Relaxed structures from a DFT study of interstitial H near the interface of Al2O3 on 4H-SiC(0001)

They can include metastable forms and reference structures, such as a clean host or a free molecule. Learned potentials proposed many of the starting structures, and made any amorphous part.

A periodic cell (Al50C75H5O81Si75, charge +1), relaxed in r2SCAN:
286
Lattice="11.0974 0 0 -0.4268 11.0892 0 0.2194 0.2714 24.2736" pbc="T T T"
C 8.165 0.781 0.119
C 10.315 3.06 0.211
C 7.303 3.731 0.207
C 4.271 4.423 0.169
C 6.474 6.641 0.216
C 0.425 8.193 0.199
C 5.573 9.614 0.175
C 0.045 0.074 0.292
C 5.163 1.501 0.31
C 3.421 7.5 0.271
C 8.661 8.9 0.257
C 2.576 10.461 0.28
C 2.203 2.32 0.37
C 1.281 5.218 0.364
C 9.447 5.963 0.418
Si 6.473 0.25 0.795
Si 8.594 2.505 0.781
Si 5.597 3.255 0.832
Si 4.731 6.173 0.752
Si 1.695 7.001 0.843
Si 6.876 8.386 0.78
Si 8.986 10.669 0.848
Si 0.449 1.824 0.875
Si 7.718 5.433 0.889
Si 3.912 9.194 0.892
Si 0.862 9.881 0.876
Si 3.48 1.057 0.975
Si 2.629 4.039 0.989
Si 10.692 4.719 1.028
Si 9.9 7.686 0.969
C 6.458 0.285 2.721
C 8.59 2.51 2.723
C 5.593 3.255 2.744
C 4.729 6.212 2.7
C 6.894 8.427 2.708
C 3.462 1.044 2.822
C 0.482 1.791 2.777
C 2.61 4.01 2.841
C 7.722 5.457 2.783
C 1.746 6.95 2.761
C 9.868 7.69 2.834
C 3.881 9.191 2.773
C 0.902 9.909 2.779
C 9.011 10.656 2.754
C 10.707 4.717 2.866
Si 1.747 0.546 3.412
Si 9.859 1.293 3.388
Si 6.882 2.016 3.359
Si 3.905 2.773 3.428
Si 0.905 3.498 3.449
Si 8.985 4.222 3.421
Si 6.009 4.98 3.379
Si 3.046 5.742 3.397
Si 0.051 6.447 3.378
Si 8.142 7.19 3.388
Si 5.175 7.935 3.35
Si 2.182 8.678 3.398
Si 10.283 9.43 3.406
Si 7.303 10.152 3.371
Si 4.334 10.899 3.407
C 1.748 0.549 5.304
C 9.864 1.299 5.293
C 6.879 2.027 5.273
C 3.895 2.763 5.314
C 0.904 3.525 5.333
C 9.012 4.256 5.316
C 6.018 4.98 5.283
C 3.069 5.711 5.298
C 0.071 6.491 5.286
C 8.112 7.196 5.29
H 0.288 7.582 5.285
C 5.162 7.939 5.267
C 2.181 8.667 5.308
C 10.279 9.421 5.309
C 7.3 10.156 5.277
C 4.319 10.899 5.298
Si 6.453 0.302 5.916
Si 3.464 1.037 5.929
Si 0.47 1.781 5.941
Si 8.575 2.518 5.931
Si 5.606 3.258 5.923
Si 2.625 3.991 5.945
Si 7.711 5.469 5.932
Si 4.769 6.218 5.929
Si 6.847 8.447 5.923
Si 3.898 9.178 5.927
Si 0.902 9.92 5.945
Si 8.995 10.67 5.925
Si 10.707 4.72 5.975
Si 1.885 6.932 5.986
Si 9.722 7.749 5.977
C 6.443 0.298 7.801
C 3.461 1.041 7.81
C 0.478 1.778 7.821
C 8.57 2.522 7.817
C 5.608 3.267 7.809
C 2.617 3.999 7.825
C 10.718 4.746 7.832
C 7.73 5.485 7.81
C 4.749 6.222 7.817
C 1.763 6.942 7.835
C 9.852 7.702 7.814
C 6.865 8.437 7.81
C 3.887 9.174 7.82
C 0.905 9.904 7.819
C 9.002 10.661 7.807
Si 8.136 0.793 8.448
Si 5.174 1.539 8.434
Si 10.28 2.998 8.448
Si 10.718 11.135 8.445
Si 2.192 2.272 8.457
Si 7.306 3.775 8.467
Si 4.329 4.493 8.452
Si 1.336 5.215 8.477
Si 9.426 5.982 8.463
Si 6.456 6.71 8.468
Si 3.477 7.452 8.474
Si 0.473 8.18 8.456
Si 8.562 8.943 8.458
Si 5.593 9.667 8.469
Si 2.61 10.413 8.462
C 8.117 0.785 10.339
C 5.173 1.552 10.302
C 10.269 2.99 10.323
C 4.325 4.49 10.344
C 9.452 6.002 10.324
C 0.479 8.161 10.342
C 8.569 8.941 10.326
C 10.725 11.118 10.325
C 2.197 2.28 10.361
C 7.317 3.799 10.378
C 1.327 5.205 10.371
C 6.462 6.706 10.35
C 3.455 7.444 10.363
C 5.583 9.658 10.37
C 2.607 10.422 10.361
Si 0.474 1.764 10.913
Si 8.55 2.506 10.91
Si 5.616 3.267 10.938
Si 8.994 10.661 10.922
Si 6.402 0.298 10.989
Si 3.486 1.065 10.968
Si 2.623 4.002 10.962
Si 10.687 4.729 10.955
Si 7.78 5.542 11.048
Si 4.762 6.219 10.962
Si 1.749 6.921 10.978
Si 9.853 7.724 10.973
Si 6.868 8.426 11.011
Si 3.877 9.168 10.972
Si 0.904 9.881 10.959
H 0.504 1.72 12.386
O 10.58 4.675 12.535
H 4.731 6.194 12.453
O 6.181 0.35 12.617
O 3.628 1.151 12.641
O 8.429 2.45 12.566
O 5.599 3.195 12.606
O 2.768 4.017 12.638
O 1.828 6.875 12.636
O 9.746 7.9 12.621
O 6.907 8.293 12.607
O 3.76 9.259 12.62
O 0.885 9.675 12.598
O 9.07 10.743 12.552
O 7.998 5.71 12.675
Al 4.252 10.832 13.49
Al 3.995 2.897 13.582
Al 8.112 7.438 13.571
Al 9.355 4.119 13.674
Al 2 8.489 13.692
Al 10.176 9.439 13.706
Al 9.572 1.053 13.764
Al 6.902 2.367 13.763
Al 2.553 5.432 13.943
O 10.33 2.632 14.134
O 10.505 11.134 14.401
O 7.965 1.034 14.61
O 5.138 1.943 14.639
O 7.736 3.777 14.596
O 8.698 8.922 14.621
O 2.713 10.159 14.602
O 3.933 4.401 14.734
O 2.876 7.096 14.732
O 0.465 8.745 14.78
O 2.056 1.727 14.863
Al 1.115 11.101 14.88
O 1.261 4.575 14.963
Al 0.708 2.83 15.057
O 9.759 5.247 15.054
O 5.16 10.457 15.135
O 7.617 6.831 15.243
Al 7.931 5.146 15.736
Al 6.69 11.181 15.781
Al 0.132 5.512 15.985
Al 3.829 9.623 16.07
Al 8.147 8.392 16.226
Al 4.747 1.392 16.257
Al 4.447 4.413 16.421
Al 2.845 7.175 16.493
O 10.962 2.399 16.628
O 0.982 6.898 16.646
Al 0.377 8.625 16.608
O 0.596 10.705 16.614
O 6.24 4.397 16.756
O 4.534 8.011 16.823
O 2.314 8.897 16.85
O 6.407 1.387 16.895
O 7.369 10.018 16.904
O 3.476 11.133 17.024
O 4.063 2.792 17.138
O 9.706 8.468 17.15
O 8.884 5.067 17.32
O 3.259 5.547 17.268
Al 0.236 0.963 17.574
O 0.343 4.711 17.637
Al 6.856 2.957 17.689
Al 10.037 3.576 17.747
O 7.294 7.45 17.719
Al 1.924 10.461 17.855
O 8.533 2.626 18.087
Al 5.629 7.781 18.203
O 1.852 1.121 18.381
Al 1.877 5.184 18.407
Al 8.645 6.48 18.361
O 9.663 11.219 18.546
Al 3.289 2.134 18.58
O 0.58 9.08 18.614
Al 7.12 10.314 18.685
O 5.543 9.483 18.889
Al 9.897 9.083 18.97
O 10.643 2.605 19.22
O 2.387 3.574 19.203
Al 9.152 1.461 19.397
O 6.166 3.46 19.353
O 9.824 7.246 19.42
O 2.692 10.012 19.353
O 4.605 1.193 19.472
O 5.359 6.457 19.509
O 7.369 0.814 19.558
O 8.187 9.304 19.613
O 1.692 6.447 19.677
Al 4.307 10.475 19.667
O 8.136 5.51 19.768
Al 1.783 8.425 19.823
Al 6.475 5.115 19.936
Al 1.022 2.834 20.098
Al 5.93 2.042 20.444
O 3.385 8.136 20.596
Al 9.435 6.287 20.918
O 1.52 1.365 21.04
Al 4.425 6.891 21.046
O 10.207 9.696 20.961
O 9.621 1.164 21.201
O 0.678 4.178 21.173
Al 1.504 5.814 21.416
Al 8.513 9.184 21.404
O 4.512 10.336 21.434
Al 11.159 0.263 21.485
O 1.369 9.089 21.514
O 4.428 2.556 21.601
O 3.42 5.473 21.598
O 11.022 6.843 21.735
O 8.285 7.394 21.715
O 7.206 2.337 21.791
O 6.442 5.143 21.779
O 5.727 7.879 21.849
O 9.25 4.684 22.014
Al 3.027 9.333 22.028
O 7.269 10.359 21.969
Al 2.991 1.438 22.116
Al 8.261 0.941 22.373
Al 7.656 3.954 22.509
Al -0.012 8.529 22.508
Al 5.751 9.598 22.477
Al 3.94 4.063 22.602
Al 6.881 6.782 22.558
Al 10.845 4.185 22.715
O 2.753 10.958 23.034
O 0.387 0.351 23.143
O 3.52 8.046 23.12
O 9.36 9.149 23.12
O 2.604 2.813 23.171
O 1.225 5.243 23.212
H 5.356 1.765 23.489
H 9.718 6.283 23.603

A periodic cell (Al50C75H5O81Si75, net moment 1 μB), relaxed in r2SCAN:
286
Lattice="11.0974 0 0 -0.4268 11.0892 0 0.2194 0.2714 24.2736" pbc="T T T"
C 8.176 0.786 0.138
C 10.33 3.097 0.202
C 7.304 3.73 0.219
C 4.277 4.429 0.158
C 6.492 6.646 0.22
C 0.433 8.197 0.188
C 5.603 9.611 0.229
C 0.029 0.109 0.304
C 5.173 1.498 0.309
C 2.217 2.32 0.347
C 3.452 7.521 0.255
C 8.672 8.9 0.291
C 1.301 5.242 0.386
C 9.455 5.969 0.434
C 2.625 10.398 0.516
Si 4.744 6.178 0.737
Si 6.488 0.255 0.807
Si 8.611 2.513 0.776
Si 5.596 3.252 0.826
Si 1.72 7.022 0.834
Si 6.894 8.388 0.812
Si 0.879 9.897 0.836
Si 3.484 1.038 0.948
Si 0.459 1.85 0.867
Si 7.726 5.432 0.893
Si 3.944 9.185 0.948
Si 8.992 10.678 0.882
Si 2.64 4.038 0.982
Si 10.709 4.73 1.037
Si 9.915 7.692 0.982
C 6.464 0.291 2.74
C 8.602 2.516 2.729
C 5.598 3.258 2.748
C 4.741 6.215 2.702
C 6.906 8.422 2.74
C 3.471 1.056 2.826
C 0.49 1.803 2.78
C 2.619 4.014 2.842
C 7.731 5.459 2.793
C 1.766 6.966 2.761
C 3.91 9.178 2.829
C 0.888 9.917 2.78
C 9.006 10.655 2.785
C 10.719 4.725 2.878
C 9.884 7.69 2.852
Si 1.754 0.551 3.403
Si 9.868 1.297 3.391
Si 6.891 2.021 3.361
Si 3.911 2.776 3.428
Si 8.996 4.226 3.424
Si 6.016 4.98 3.379
Si 3.058 5.747 3.394
Si 0.074 6.451 3.379
Si 8.157 7.189 3.401
Si 5.191 7.928 3.378
Si 2.188 8.693 3.401
Si 10.287 9.434 3.416
Si 7.303 10.153 3.39
Si 4.339 10.905 3.415
Si 0.916 3.503 3.451
C 1.753 0.554 5.308
C 9.87 1.303 5.302
C 6.886 2.031 5.281
C 3.901 2.769 5.322
C 0.911 3.532 5.339
C 9.018 4.258 5.324
C 6.025 4.982 5.291
C 3.077 5.718 5.304
C 0.1 6.493 5.295
C 8.124 7.195 5.306
H 0.236 7.596 5.254
C 5.174 7.935 5.293
C 2.184 8.675 5.317
C 10.283 9.424 5.325
C 7.302 10.158 5.297
C 4.324 10.905 5.311
Si 6.456 0.307 5.924
Si 3.468 1.042 5.931
Si 0.477 1.785 5.942
Si 8.581 2.521 5.935
Si 5.611 3.261 5.927
Si 2.632 3.999 5.947
Si 7.717 5.469 5.939
Si 4.774 6.216 5.939
Si 6.855 8.447 5.938
Si 3.904 9.181 5.931
Si 0.908 9.925 5.948
Si 8.999 10.675 5.932
Si 10.711 4.726 5.975
Si 1.883 6.939 5.984
Si 9.725 7.758 5.996
C 6.449 0.301 7.811
C 3.466 1.044 7.816
C 0.484 1.781 7.825
C 8.575 2.525 7.825
C 5.613 3.269 7.817
C 2.622 4.003 7.832
C 10.723 4.75 7.836
C 7.734 5.486 7.821
C 4.754 6.221 7.829
C 1.771 6.946 7.842
C 9.86 7.704 7.829
C 6.872 8.438 7.825
C 3.894 9.176 7.828
C 0.91 9.908 7.826
C 9.008 10.664 7.817
Si 5.178 1.542 8.438
Si 10.285 3.001 8.449
Si 8.141 0.795 8.453
Si 2.196 2.275 8.458
Si 7.309 3.776 8.476
Si 4.333 4.494 8.46
Si 1.341 5.22 8.48
Si 9.431 5.982 8.47
Si 6.46 6.71 8.477
Si 3.482 7.454 8.479
Si 0.482 8.183 8.462
Si 8.568 8.946 8.469
Si 5.598 9.671 8.477
Si 2.616 10.415 8.464
Si 10.724 11.138 8.45
C 8.123 0.785 10.344
C 5.177 1.553 10.307
C 10.273 2.991 10.325
C 9.455 6.002 10.332
C 8.575 8.941 10.336
C 10.73 11.12 10.331
C 2.2 2.281 10.364
C 7.318 3.797 10.391
C 4.329 4.49 10.354
C 1.33 5.206 10.377
C 6.466 6.707 10.36
C 3.461 7.447 10.37
C 0.484 8.163 10.35
C 5.59 9.662 10.382
C 2.612 10.422 10.362
Si 0.478 1.766 10.917
Si 8.556 2.504 10.914
Si 9 10.661 10.929
Si 6.409 0.304 10.994
Si 3.489 1.061 10.966
Si 5.615 3.264 10.954
Si 2.626 4.001 10.965
Si 10.689 4.728 10.959
Si 4.765 6.22 10.97
Si 1.754 6.922 10.983
Si 9.859 7.723 10.979
Si 6.874 8.427 11.019
Si 3.883 9.172 10.978
Si 0.912 9.885 10.963
Si 7.782 5.543 11.056
H 0.507 1.726 12.39
O 10.571 4.663 12.538
H 4.731 6.194 12.461
O 6.197 0.377 12.626
O 3.621 1.138 12.635
O 8.435 2.433 12.569
O 5.587 3.175 12.621
O 2.766 4.009 12.641
O 1.835 6.876 12.64
O 9.754 7.896 12.627
O 6.913 8.294 12.615
O 3.771 9.266 12.625
O 0.902 9.687 12.603
O 9.074 10.736 12.56
O 7.995 5.712 12.681
Al 4.271 10.843 13.517
Al 3.967 2.86 13.593
Al 8.111 7.432 13.582
Al 9.347 4.102 13.677
Al 2.029 8.491 13.689
Al 10.182 9.427 13.715
Al 9.57 1.042 13.777
Al 6.896 2.325 13.752
Al 2.567 5.423 13.944
O 10.329 2.622 14.141
O 10.507 11.125 14.408
O 7.964 1.015 14.619
O 5.094 1.871 14.637
O 7.721 3.757 14.579
O 8.706 8.905 14.628
O 2.731 10.151 14.607
O 3.927 4.366 14.741
O 2.915 7.093 14.721
O 2.057 1.721 14.837
O 0.488 8.741 14.771
O 1.259 4.577 14.942
Al 1.128 11.084 14.859
O 9.745 5.242 15.044
Al 0.714 2.831 15.054
O 5.196 10.396 15.124
O 7.597 6.824 15.248
Al 7.892 5.127 15.722
Al 6.689 11.167 15.804
Al 0.127 5.521 15.958
Al 3.863 9.603 16.076
Al 8.144 8.386 16.238
Al 4.721 1.392 16.288
Al 4.436 4.393 16.43
Al 2.873 7.168 16.483
O 10.987 2.416 16.628
O 1.008 6.894 16.605
Al 0.405 8.621 16.604
O 0.617 10.67 16.59
O 6.226 4.376 16.736
O 4.562 8 16.834
O 6.383 1.372 16.883
O 2.347 8.882 16.873
O 7.39 10.014 16.924
O 3.491 11.102 17.014
O 9.722 8.446 17.123
O 4.049 2.784 17.174
O 3.262 5.541 17.244
O 8.84 5.049 17.293
Al 0.253 0.945 17.515
O 0.311 4.74 17.603
Al 6.841 2.931 17.68
Al 9.998 3.588 17.714
O 7.304 7.465 17.74
Al 1.945 10.484 17.847
O 8.517 2.589 17.985
Al 5.634 7.788 18.238
O 1.856 1.128 18.311
Al 1.86 5.203 18.366
Al 8.597 6.419 18.362
O 10.105 0.214 18.502
Al 3.258 2.141 18.637
O 0.584 9.007 18.584
Al 7.161 10.322 18.722
Al 9.928 8.942 18.927
O 5.583 9.493 18.919
O 2.331 3.611 19.166
O 10.509 2.786 19.264
O 6.151 3.417 19.337
Al 9.158 1.491 19.379
O 9.806 7.163 19.398
O 2.574 10.08 19.417
O 7.375 0.83 19.542
O 4.565 1.127 19.506
O 5.378 6.424 19.493
O 1.735 6.483 19.611
O 8.315 9.362 19.645
Al 1.871 8.354 19.725
O 8.096 5.449 19.753
Al 4.258 10.339 19.774
Al 6.438 5.06 19.956
Al 0.897 3.05 20.088
Al 5.913 1.992 20.436
O 3.603 8.276 20.352
Al 9.355 6.218 20.913
O 1.349 1.612 20.966
Al 4.448 6.949 21.004
O 9.617 1.083 21.14
O 10.4 9.65 21.106
O 0.659 4.387 21.157
Al 1.467 6.056 21.438
Al 11.25 0.32 21.514
O 4.378 2.638 21.517
O 1.522 8.332 21.529
Al 8.581 9.197 21.451
O 4.529 10.362 21.539
O 3.414 5.597 21.61
O 8.25 7.395 21.66
O 7.187 2.289 21.802
O 6.429 5.115 21.789
O 10.832 6.734 21.809
O 5.744 7.862 21.846
Al 2.89 1.498 21.92
O 9.19 4.638 22.012
Al 2.94 9.383 22.007
O 7.284 10.319 22.003
O 2.123 10.92 22.24
Al 8.309 0.906 22.372
Al 7.622 3.905 22.522
Al -0.027 8.438 22.492
Al 5.736 9.561 22.537
Al 3.896 4.114 22.569
Al 6.886 6.767 22.553
Al 10.839 4.325 22.707
O 3.647 8.211 23.13
O 11.116 0.517 23.188
O 2.618 2.796 23.151
O 1.266 5.316 23.227
O 9.346 9.066 23.162
H 5.36 1.755 23.487
H 9.714 6.301 23.619

A periodic cell (Al50C75H5O81Si75, charge -1), relaxed in r2SCAN:
286
Lattice="11.0974 0 0 -0.4268 11.0892 0 0.2194 0.2714 24.2736" pbc="T T T"
C 8.18 0.775 0.113
C 10.325 3.053 0.21
C 7.311 3.727 0.201
C 4.279 4.413 0.168
C 6.486 6.635 0.216
C 0.443 8.18 0.2
C 8.683 8.891 0.25
C 5.594 9.607 0.161
C 0.062 0.063 0.291
C 5.177 1.493 0.301
C 3.433 7.485 0.257
C 2.592 10.449 0.275
C 2.212 2.308 0.368
C 1.292 5.205 0.361
C 9.461 5.953 0.415
Si 6.488 0.244 0.8
Si 8.603 2.502 0.784
Si 5.607 3.247 0.836
Si 4.741 6.164 0.76
Si 1.707 6.98 0.849
Si 6.898 8.38 0.785
Si 0.457 1.814 0.884
Si 7.731 5.428 0.898
Si 3.935 9.181 0.88
Si 0.879 9.869 0.89
Si 9.003 10.66 0.855
Si 3.495 1.047 0.972
Si 2.635 4.025 0.999
Si 10.705 4.713 1.047
Si 9.917 7.672 0.981
C 6.473 0.276 2.717
C 8.594 2.507 2.706
C 5.601 3.247 2.741
C 4.74 6.2 2.697
C 1.758 6.923 2.743
C 6.919 8.42 2.704
C 3.914 9.177 2.742
C 9.029 10.648 2.747
C 3.478 1.032 2.809
C 0.49 1.777 2.77
C 2.616 3.991 2.841
C 7.734 5.453 2.781
C 9.888 7.682 2.828
C 0.932 9.888 2.787
C 10.719 4.716 2.875
Si 1.762 0.533 3.42
Si 9.86 1.292 3.39
Si 6.892 2.009 3.362
Si 3.913 2.76 3.433
Si 8.996 4.216 3.43
Si 6.022 4.973 3.385
Si 3.052 5.722 3.41
Si 8.17 7.186 3.406
Si 5.204 7.923 3.351
Si 2.224 8.636 3.366
Si 10.305 9.416 3.42
Si 7.323 10.147 3.389
Si 4.347 10.884 3.405
Si 0.906 3.483 3.475
Si 0.067 6.456 3.454
C 2.362 8.507 5.22
C 1.782 0.601 5.274
C 9.826 1.328 5.267
C 6.871 2.019 5.272
C 3.904 2.747 5.315
C 0.896 3.495 5.344
C 9.002 4.243 5.316
C 6.027 4.976 5.283
C 3.063 5.683 5.302
C 0.07 6.462 5.33
C 8.175 7.196 5.297
C 5.223 7.916 5.262
C 10.238 9.402 5.276
C 7.305 10.162 5.284
C 4.323 10.88 5.293
H 1.632 9.224 5.577
Si 6.456 0.291 5.913
Si 3.464 1.021 5.926
Si 8.565 2.523 5.925
Si 5.606 3.254 5.919
Si 2.612 3.968 5.938
Si 10.72 4.731 5.946
Si 7.731 5.48 5.924
Si 4.762 6.207 5.919
Si 1.79 6.894 5.94
Si 9.88 7.702 5.93
Si 6.907 8.437 5.918
Si 3.96 9.142 5.916
Si 0.433 1.735 5.985
Si 9.035 10.698 5.961
Si 0.38 10.415 6.205
C 6.428 0.301 7.803
C 3.452 1.04 7.813
C 8.565 2.523 7.823
C 5.607 3.268 7.809
C 2.62 3.999 7.825
C 10.708 4.751 7.83
C 7.733 5.49 7.809
C 4.751 6.221 7.813
C 1.764 6.941 7.824
C 9.865 7.717 7.811
C 6.872 8.431 7.811
C 3.898 9.169 7.812
C 8.946 10.662 7.85
C 0.475 1.837 7.871
C 0.919 9.892 7.902
Si 5.163 1.539 8.426
Si 4.325 4.496 8.438
Si 9.438 5.998 8.447
Si 3.465 7.449 8.45
Si 10.691 11.165 8.387
Si 8.116 0.794 8.458
Si 2.181 2.284 8.461
Si 10.276 3.025 8.459
Si 7.308 3.78 8.456
Si 1.327 5.218 8.457
Si 6.458 6.711 8.456
Si 0.48 8.176 8.456
Si 8.566 8.942 8.455
Si 5.6 9.663 8.459
Si 2.612 10.405 8.456
C 5.169 1.556 10.304
C 10.256 3.001 10.342
C 4.322 4.492 10.338
C 9.45 6.007 10.324
C 8.568 8.94 10.336
C 10.709 11.134 10.327
C 8.105 0.795 10.357
C 2.195 2.283 10.375
C 7.313 3.806 10.377
C 1.325 5.207 10.368
C 6.461 6.708 10.35
C 3.452 7.445 10.354
C 0.478 8.163 10.358
C 5.582 9.658 10.373
C 2.611 10.428 10.369
Si 0.463 1.765 10.911
Si 8.543 2.514 10.909
Si 5.615 3.272 10.922
Si 4.758 6.222 10.949
Si 0.891 9.899 10.945
Si 8.995 10.668 10.914
Si 6.397 0.3 10.987
Si 3.483 1.069 10.967
Si 2.619 4.005 10.95
Si 10.686 4.736 10.953
Si 7.782 5.545 11.039
Si 1.746 6.922 10.967
Si 9.854 7.727 10.97
Si 6.87 8.427 11.008
Si 3.871 9.167 10.961
H 0.502 1.741 12.39
H 4.72 6.194 12.442
O 10.591 4.693 12.542
O 6.171 0.345 12.622
O 8.424 2.465 12.577
O 5.607 3.205 12.6
O 2.774 4.026 12.636
O 1.834 6.873 12.637
O 9.744 7.902 12.63
O 6.902 8.286 12.61
O 3.744 9.249 12.622
O 0.88 9.698 12.602
O 9.058 10.742 12.558
O 3.632 1.161 12.653
O 8.007 5.699 12.678
Al 4.24 10.829 13.474
Al 4.016 2.917 13.559
Al 8.116 7.438 13.561
Al 9.56 1.068 13.748
Al 9.344 4.135 13.652
Al 2.01 8.501 13.664
Al 10.159 9.456 13.684
Al 6.9 2.381 13.759
Al 2.55 5.443 13.918
O 10.314 2.647 14.141
O 10.475 11.144 14.417
O 7.959 1.045 14.613
O 5.145 1.979 14.647
O 7.731 3.786 14.605
O 8.697 8.924 14.624
O 2.716 10.158 14.605
O 3.934 4.414 14.73
O 2.877 7.103 14.729
O 0.471 8.78 14.776
O 2.03 1.696 14.887
Al 1.091 11.068 14.862
Al 0.702 2.822 15.047
O 1.265 4.57 14.959
O 9.758 5.254 15.052
O 5.148 10.479 15.142
O 7.615 6.836 15.244
Al 7.942 5.154 15.73
Al 6.686 11.191 15.78
Al 0.136 5.509 15.972
Al 3.821 9.628 16.067
Al 4.74 1.389 16.245
Al 8.145 8.395 16.222
Al 4.439 4.41 16.414
Al 2.839 7.176 16.485
O 10.955 2.407 16.631
O 0.973 6.905 16.627
Al 0.37 8.632 16.598
O 0.586 10.687 16.615
O 6.227 4.401 16.766
O 4.533 8.013 16.823
O 6.397 1.389 16.9
O 2.314 8.896 16.855
O 7.365 10.023 16.899
O 3.469 11.135 17.03
O 4.051 2.789 17.133
O 9.701 8.468 17.154
O 8.882 5.074 17.319
O 3.251 5.548 17.266
Al 0.229 0.955 17.549
O 0.342 4.719 17.633
Al 6.846 2.959 17.689
Al 10.034 3.582 17.746
O 7.289 7.453 17.719
Al 1.917 10.456 17.856
O 8.526 2.634 18.083
Al 5.624 7.781 18.207
O 1.838 1.117 18.372
Al 1.876 5.179 18.409
Al 8.642 6.486 18.361
O 9.653 11.234 18.532
Al 3.28 2.123 18.573
O 0.582 9.073 18.614
Al 7.123 10.315 18.683
O 5.542 9.487 18.884
Al 9.903 9.079 18.98
O 10.628 2.626 19.228
O 2.38 3.566 19.197
Al 9.149 1.469 19.395
O 6.161 3.461 19.356
O 9.828 7.239 19.42
O 2.685 10.021 19.359
O 7.371 0.814 19.55
O 4.603 1.192 19.469
O 5.357 6.46 19.515
O 8.187 9.297 19.607
O 1.693 6.443 19.679
Al 4.306 10.473 19.668
O 8.133 5.511 19.762
Al 1.785 8.421 19.825
Al 6.473 5.118 19.941
Al 1.014 2.835 20.1
Al 5.922 2.047 20.451
O 3.397 8.139 20.578
Al 9.438 6.281 20.921
O 10.212 9.708 20.926
O 1.52 1.365 21.031
Al 4.425 6.897 21.07
O 9.625 1.167 21.197
O 0.677 4.178 21.173
Al 1.507 5.806 21.424
Al 8.53 9.182 21.403
O 4.526 10.329 21.43
Al 11.159 0.262 21.486
O 1.373 9.07 21.514
O 4.426 2.552 21.596
O 3.424 5.466 21.593
O 11.027 6.837 21.732
O 8.29 7.393 21.707
O 7.21 2.336 21.783
O 6.45 5.145 21.777
O 5.743 7.881 21.844
O 9.254 4.682 22.004
Al 3.033 9.328 22.031
O 7.285 10.361 21.954
Al 2.986 1.434 22.12
Al 8.269 0.942 22.38
Al 7.661 3.953 22.515
Al 0.009 8.51 22.537
Al 5.771 9.6 22.476
Al 3.937 4.058 22.614
Al 6.892 6.783 22.566
Al 10.848 4.187 22.728
O 2.756 10.949 23.019
O 0.404 0.331 23.137
O 3.525 8.014 23.095
O 9.383 9.141 23.104
O 2.602 2.81 23.164
O 1.236 5.235 23.205
H 5.377 1.758 23.481
H 9.73 6.27 23.601
